Relaxed structures: Pm-3m TbMg(100) on P-6m2 WC(10-10)

5 cells of TbMg(100) on 9 of WC(10-10), with [02-1] along [0001]; the film is strained by +2.9% and +0.3% in the plane and −1.7% along its normal. The learned potential PET-MAD placed the film on the substrate, for up to three pairs of terminations. DFT then relaxed up to 6 Å on each side of the interface, with the rest of the substrate held and the rest of the film rigid, and the same atoms of each slab alone.

The interface (45 C, 20 Mg, 20 Tb and 45 W atoms), relaxed in r2SCAN+rVV10:
130
Lattice="8.4986 0 0 0 8.7147 0 0 0 40.32" pbc="T T F"
W 2.83 0 7.183
W 5.663 0 7.183
W 8.496 0 7.183
W 2.83 2.904 7.183
W 5.663 2.904 7.183
W 8.496 2.904 7.183
W 2.83 5.809 7.183
W 5.663 5.809 7.183
W 8.496 5.809 7.183
C 1.413 1.452 7.909
C 4.246 1.452 7.909
C 7.079 1.452 7.909
C 1.413 4.357 7.909
C 4.246 4.357 7.909
C 7.079 4.357 7.909
C 1.413 7.262 7.909
C 4.246 7.262 7.909
C 7.079 7.262 7.909
W 2.831 1.452 9.614
W 5.664 1.452 9.614
W 8.497 1.452 9.614
W 2.831 4.357 9.614
W 5.664 4.357 9.614
W 8.497 4.357 9.614
W 2.831 7.262 9.614
W 5.664 7.262 9.614
W 8.497 7.262 9.614
C 1.411 0 10.47
C 4.244 0 10.47
C 7.077 0 10.47
C 1.411 2.905 10.47
C 4.244 2.905 10.47
C 7.077 2.905 10.47
C 1.411 5.81 10.47
C 4.244 5.81 10.47
C 7.077 5.81 10.47
W 0 0 12.144
W 2.833 0 12.144
W 5.666 0 12.144
W 0 2.905 12.144
W 2.833 2.905 12.144
W 5.666 2.905 12.144
W 0 5.81 12.144
W 2.833 5.81 12.144
W 5.666 5.81 12.144
C 1.416 1.452 12.983
C 4.249 1.452 12.983
C 7.082 1.452 12.983
C 1.416 4.357 12.983
C 4.249 4.357 12.983
C 7.082 4.357 12.983
C 1.416 7.262 12.983
C 4.249 7.262 12.983
C 7.082 7.262 12.983
W 2.831 1.449 14.662
W 5.667 1.448 14.66
W -0.001 1.455 14.667
W 0 4.35 14.666
W 2.831 4.356 14.659
W 5.667 4.363 14.66
W 2.834 7.258 14.66
W 5.665 7.264 14.666
W 8.497 7.261 14.658
C 4.245 0 15.497
C 7.073 0.003 15.51
C 1.409 2.899 15.513
C 4.243 2.902 15.478
C 7.096 2.908 15.509
C 1.421 5.805 15.491
C 4.257 5.807 15.495
C 7.075 5.811 15.497
C 1.421 8.707 15.493
W 5.654 2.885 17.122
W 8.493 5.832 17.136
W 0.014 8.71 17.138
W 5.652 0.01 17.205
W 2.844 2.918 17.157
W 2.834 5.792 17.175
W 5.681 5.796 17.21
W 2.83 8.7 17.194
W 8.494 2.903 17.258
C 4.244 7.248 17.824
C 4.204 1.469 17.948
C 1.446 4.33 17.936
C 4.296 4.361 17.923
C 1.414 7.214 17.936
C 1.383 1.411 17.957
C 7.031 1.476 18.02
C 7.136 4.384 18.039
C 7.078 7.305 17.98
Tb 7.639 0.117 19.939
Tb 5.859 3.435 19.888
Tb 0.582 5.218 19.925
Tb 2.476 1.778 19.989
Tb 4.161 7.006 20.063
Mg 5.034 0.861 21.974
Mg 8.386 2.657 21.972
Mg 3.265 4.411 21.951
Mg 6.674 6.119 21.99
Mg 1.613 7.835 21.973
Tb 2.449 1.747 23.738
Tb 5.827 3.516 23.731
Tb 7.547 0.015 23.756
Tb 0.755 5.241 23.757
Tb 4.139 6.984 23.774
Mg 4.994 0.886 25.572
Mg 8.393 2.629 25.572
Mg 3.294 4.372 25.572
Mg 6.693 6.115 25.572
Mg 1.594 7.858 25.572
Tb 7.543 0.015 27.433
Tb 2.444 1.758 27.433
Tb 5.843 3.501 27.433
Tb 0.744 5.244 27.433
Tb 4.144 6.987 27.433
Mg 4.996 0.886 29.275
Mg 8.395 2.629 29.275
Mg 3.296 4.372 29.275
Mg 6.696 6.115 29.275
Mg 1.596 7.858 29.275
Tb 7.543 0.012 31.16
Tb 2.444 1.755 31.16
Tb 5.844 3.498 31.16
Tb 0.744 5.241 31.16
Tb 4.144 6.984 31.16
Mg 4.996 0.882 33.067
Mg 8.396 2.625 33.067
Mg 3.297 4.368 33.067
Mg 6.696 6.111 33.067
Mg 1.597 7.854 33.067

The strained slab of Pm-3m TbMg(100) alone (20 Mg and 20 Tb atoms), relaxed in r2SCAN+rVV10:
40
Lattice="8.4986 0 0 0 8.7147 0 0 0 26.88" pbc="T T F"
Tb 2.44 1.737 7.058
Tb 5.84 3.48 7.058
Tb 0.741 5.223 7.058
Tb 4.14 6.966 7.058
Tb 7.539 8.709 7.058
Mg 4.99 0.865 8.808
Mg 8.389 2.608 8.808
Mg 3.29 4.351 8.808
Mg 6.689 6.094 8.808
Mg 1.59 7.837 8.808
Tb 2.44 1.737 10.616
Tb 5.84 3.48 10.616
Tb 0.741 5.223 10.616
Tb 4.14 6.965 10.616
Tb 7.539 8.708 10.616
Mg 4.99 0.865 12.457
Mg 8.389 2.608 12.457
Mg 3.29 4.351 12.457
Mg 6.689 6.094 12.457
Mg 1.59 7.837 12.457
Tb 2.44 1.737 14.319
Tb 5.84 3.48 14.319
Tb 0.741 5.222 14.319
Tb 4.14 6.965 14.319
Tb 7.539 8.708 14.319
Mg 4.992 0.865 16.161
Mg 8.391 2.608 16.161
Mg 3.292 4.351 16.161
Mg 6.692 6.094 16.161
Mg 1.593 7.837 16.161
Tb 2.44 1.734 18.046
Tb 5.84 3.477 18.046
Tb 0.741 5.22 18.046
Tb 4.14 6.963 18.046
Tb 7.54 8.706 18.046
Mg 4.992 0.861 19.953
Mg 8.392 2.604 19.953
Mg 3.293 4.347 19.953
Mg 6.692 6.09 19.953
Mg 1.593 7.833 19.953

The interface (45 C, 20 Mg, 20 Tb and 45 W atoms), relaxed in r2SCAN+rVV10:
130
Lattice="8.4986 0 0 0 8.7147 0 0 0 40.32" pbc="T T F"
W 2.83 0 7.366
W 5.663 0 7.366
W 8.496 0 7.366
W 2.83 2.904 7.366
W 5.663 2.904 7.366
W 8.496 2.904 7.366
W 2.83 5.809 7.366
W 5.663 5.809 7.366
W 8.496 5.809 7.366
C 1.413 1.452 8.092
C 4.246 1.452 8.092
C 7.079 1.452 8.092
C 1.413 4.357 8.092
C 4.246 4.357 8.092
C 7.079 4.357 8.092
C 1.413 7.262 8.092
C 4.246 7.262 8.092
C 7.079 7.262 8.092
W 2.831 1.452 9.797
W 5.664 1.452 9.797
W 8.497 1.452 9.797
W 2.831 4.357 9.797
W 5.664 4.357 9.797
W 8.497 4.357 9.797
W 2.831 7.262 9.797
W 5.664 7.262 9.797
W 8.497 7.262 9.797
C 1.411 0 10.653
C 4.244 0 10.653
C 7.077 0 10.653
C 1.411 2.905 10.653
C 4.244 2.905 10.653
C 7.077 2.905 10.653
C 1.411 5.81 10.653
C 4.244 5.81 10.653
C 7.077 5.81 10.653
W 0 0 12.327
W 2.833 0 12.327
W 5.666 0 12.327
W 0 2.905 12.327
W 2.833 2.905 12.327
W 5.666 2.905 12.327
W 0 5.81 12.327
W 2.833 5.81 12.327
W 5.666 5.81 12.327
C 1.416 1.452 13.166
C 4.249 1.452 13.166
C 7.082 1.452 13.166
C 1.416 4.357 13.166
C 4.249 4.357 13.166
C 7.082 4.357 13.166
C 1.416 7.262 13.166
C 4.249 7.262 13.166
C 7.082 7.262 13.166
W 2.834 1.446 14.84
W 0 1.451 14.842
W 5.667 1.454 14.843
W 2.832 4.364 14.84
W 5.666 4.359 14.842
W 8.497 4.356 14.843
W 0.001 7.262 14.847
W 5.665 7.262 14.847
W 2.833 7.262 14.854
C 1.42 0.001 15.694
C 4.255 0.003 15.69
C 7.083 0.002 15.672
C 1.405 2.9 15.666
C 4.261 2.909 15.665
C 7.082 2.905 15.673
C 1.411 5.807 15.691
C 4.246 5.809 15.694
C 7.082 5.808 15.671
W 2.833 2.905 17.299
W 2.858 0.012 17.373
W 8.494 0.001 17.358
W 0.007 2.879 17.36
W 5.66 2.931 17.359
W 2.809 5.797 17.375
W 5.671 5.809 17.357
W 8.495 5.814 17.367
W 5.67 8.711 17.367
C 7.083 7.262 17.949
C 7.066 1.453 18.066
C 7.098 4.357 18.061
C 4.251 7.248 18.107
C 1.415 7.277 18.105
C 1.469 1.457 18.184
C 4.241 1.514 18.175
C 1.424 4.296 18.18
C 4.197 4.352 18.183
Mg 5.756 1.644 19.875
Mg 8.398 4.171 19.872
Mg 4.029 5.903 19.905
Mg 1.648 8.618 19.905
Tb 2.825 2.91 20.14
Mg 7.084 7.261 20.081
Tb 8.003 1.2 21.882
Tb 6.167 4.614 21.894
Tb 1.171 6.327 21.877
Tb 4.498 8.194 21.878
Mg 2.015 0.397 23.578
Mg 5.26 2.058 23.55
Mg 0.414 3.749 23.551
Mg 3.653 5.413 23.581
Mg 7.086 7.266 23.622
Tb 7.935 1.162 25.421
Tb 2.836 2.905 25.421
Tb 6.235 4.648 25.421
Tb 1.136 6.391 25.421
Tb 4.535 8.134 25.421
Mg 1.986 0.291 27.282
Mg 5.385 2.034 27.282
Mg 0.286 3.776 27.282
Mg 3.686 5.519 27.282
Mg 7.085 7.262 27.282
Tb 7.933 1.163 29.151
Tb 2.834 2.906 29.151
Tb 6.233 4.649 29.151
Tb 1.134 6.392 29.151
Tb 4.534 8.135 29.151
Mg 1.988 0.293 31.017
Mg 5.387 2.035 31.017
Mg 0.288 3.779 31.017
Mg 3.688 5.521 31.017
Mg 7.087 7.264 31.017
Tb 7.936 1.16 32.812
Tb 2.836 2.903 32.812
Tb 6.236 4.646 32.812
Tb 1.137 6.389 32.812
Tb 4.536 8.132 32.812

The strained slab of Pm-3m TbMg(100) alone (20 Mg and 20 Tb atoms), relaxed in r2SCAN+rVV10:
40
Lattice="8.4986 0 0 0 8.7147 0 0 0 26.88" pbc="T T F"
Mg 1.989 0.292 6.92
Mg 5.388 2.035 6.92
Mg 0.289 3.778 6.92
Mg 3.688 5.521 6.92
Mg 7.088 7.264 6.92
Tb 7.938 1.164 8.884
Tb 2.838 2.907 8.884
Tb 6.238 4.65 8.884
Tb 1.139 6.393 8.884
Tb 4.538 8.136 8.884
Mg 1.988 0.293 10.739
Mg 5.387 2.035 10.739
Mg 0.288 3.779 10.739
Mg 3.688 5.521 10.739
Mg 7.087 7.264 10.739
Tb 7.937 1.164 12.561
Tb 2.837 2.907 12.561
Tb 6.237 4.65 12.561
Tb 1.138 6.393 12.561
Tb 4.537 8.136 12.561
Mg 1.988 0.293 14.423
Mg 5.387 2.036 14.423
Mg 0.288 3.779 14.423
Mg 3.687 5.522 14.423
Mg 7.087 7.265 14.423
Tb 7.935 1.165 16.292
Tb 2.836 2.908 16.292
Tb 6.235 4.651 16.292
Tb 1.136 6.394 16.292
Tb 4.535 8.137 16.292
Mg 1.99 0.295 18.157
Mg 5.389 2.038 18.157
Mg 0.29 3.781 18.157
Mg 3.689 5.524 18.157
Mg 7.089 7.266 18.157
Tb 7.937 1.162 19.953
Tb 2.838 2.905 19.953
Tb 6.237 4.648 19.953
Tb 1.138 6.391 19.953
Tb 4.538 8.134 19.953
